Relaxed crystal structures

AgCuHgSiSe4 (I-4), relaxed in HSEsol:
{"group": "I-4", "cell": {"a": 5.769, "c": 11.239}, "sites": [["Ag", "2a", 0, 0, 0], ["Cu", "2b", 0, 0, 0.5], ["Hg", "2c", 0, 0.5, 0.25], ["Si", "2d", 0, 0.5, 0.75], ["Se", "8g", 0.2068, 0.264, 0.6262]]}
